Relaxed structures: Cu(001) on CdF2(111) (fluorite structure)

The metal film is strained to fit the substrate, and the learned potential PET-MAD placed it. DFT then relaxed the substrate's upper half and the film's two nearest planes, with the rest of the film rigid.

The substrate's slab alone (18 Cd and 36 F atoms), relaxed in r2SCAN+rVV10:
54
Lattice="-3.7932 6.57 0 -7.5864 -6.57 0 0 0 26.4904" pbc="T T F"
F -7.589 -4.382 5.5
F -9.485 -1.097 5.5
F -5.692 -1.097 5.5
F -1.899 -1.097 5.5
F -7.589 2.188 5.5
F -3.796 2.188 5.5
Cd -7.589 -2.193 6.283
Cd -3.796 -2.193 6.283
Cd -9.485 1.092 6.283
Cd -5.692 1.092 6.283
Cd -1.899 1.092 6.283
Cd -3.796 4.377 6.283
F -5.692 -3.288 7.06
F -7.588 -0.003 7.06
F -3.795 -0.003 7.06
F -0.002 -0.003 7.06
F -5.692 3.282 7.06
F -1.899 3.282 7.06
F -7.587 -2.191 8.609
F -3.794 -2.191 8.609
F -9.484 1.094 8.609
F -5.691 1.094 8.609
F -1.897 1.094 8.609
F -3.794 4.379 8.609
Cd -5.69 -3.285 9.387
Cd -7.586 0 9.387
Cd -3.793 0 9.387
Cd 0 0 9.387
Cd -5.69 3.285 9.387
Cd -1.897 3.285 9.387
F -7.587 -4.381 10.165
F -9.484 -1.096 10.165
F -5.691 -1.096 10.165
F -1.897 -1.096 10.165
F -7.587 2.189 10.165
F -3.794 2.189 10.165
F -5.692 -3.287 11.714
F -7.589 -0.002 11.714
F -3.796 -0.002 11.714
F -0.002 -0.002 11.714
F -5.692 3.283 11.714
F -1.899 3.283 11.714
Cd -7.59 -4.383 12.49
Cd -9.486 -1.098 12.49
Cd -5.693 -1.098 12.49
Cd -1.9 -1.098 12.49
Cd -7.59 2.187 12.49
Cd -3.796 2.187 12.49
F -7.59 -2.193 13.274
F -3.797 -2.193 13.274
F -9.487 1.092 13.274
F -5.693 1.092 13.274
F -1.9 1.092 13.274
F -3.797 4.377 13.274

The strained film alone (48 Cu atoms), relaxed in r2SCAN+rVV10:
48
Lattice="-3.7932 6.57 0 -7.5864 -6.57 0 0 0 26.4904" pbc="T T F"
Cu -6.984 -2.96 15.505
Cu -4.772 -1.865 15.505
Cu -8.249 -0.77 15.505
Cu -2.559 -0.77 15.505
Cu -6.036 0.325 15.505
Cu -0.346 0.325 15.505
Cu -9.513 1.42 15.505
Cu -3.823 1.42 15.505
Cu -7.301 2.515 15.505
Cu -1.611 2.515 15.505
Cu -5.088 3.61 15.505
Cu -2.875 4.705 15.505
Cu -7.458 -4.603 17.273
Cu -5.246 -3.508 17.273
Cu -8.723 -2.413 17.273
Cu -3.033 -2.413 17.273
Cu -6.51 -1.318 17.273
Cu -9.987 -0.222 17.273
Cu -4.297 -0.223 17.273
Cu -7.774 0.872 17.273
Cu -2.085 0.872 17.273
Cu -5.562 1.968 17.273
Cu -3.349 3.062 17.273
Cu -4.613 5.253 17.273
Cu -6.984 -2.96 19.111
Cu -4.772 -1.865 19.111
Cu -8.249 -0.77 19.111
Cu -2.559 -0.77 19.111
Cu -6.036 0.325 19.111
Cu -0.346 0.325 19.111
Cu -9.513 1.42 19.111
Cu -3.823 1.42 19.111
Cu -7.301 2.515 19.111
Cu -1.611 2.515 19.111
Cu -5.088 3.61 19.111
Cu -2.875 4.705 19.111
Cu -7.459 -4.602 20.892
Cu -5.246 -3.507 20.892
Cu -8.723 -2.412 20.892
Cu -3.033 -2.412 20.892
Cu -6.51 -1.317 20.892
Cu -9.987 -0.222 20.892
Cu -4.298 -0.222 20.892
Cu -7.775 0.873 20.892
Cu -2.085 0.873 20.892
Cu -5.562 1.968 20.892
Cu -3.349 3.063 20.892
Cu -4.614 5.253 20.892
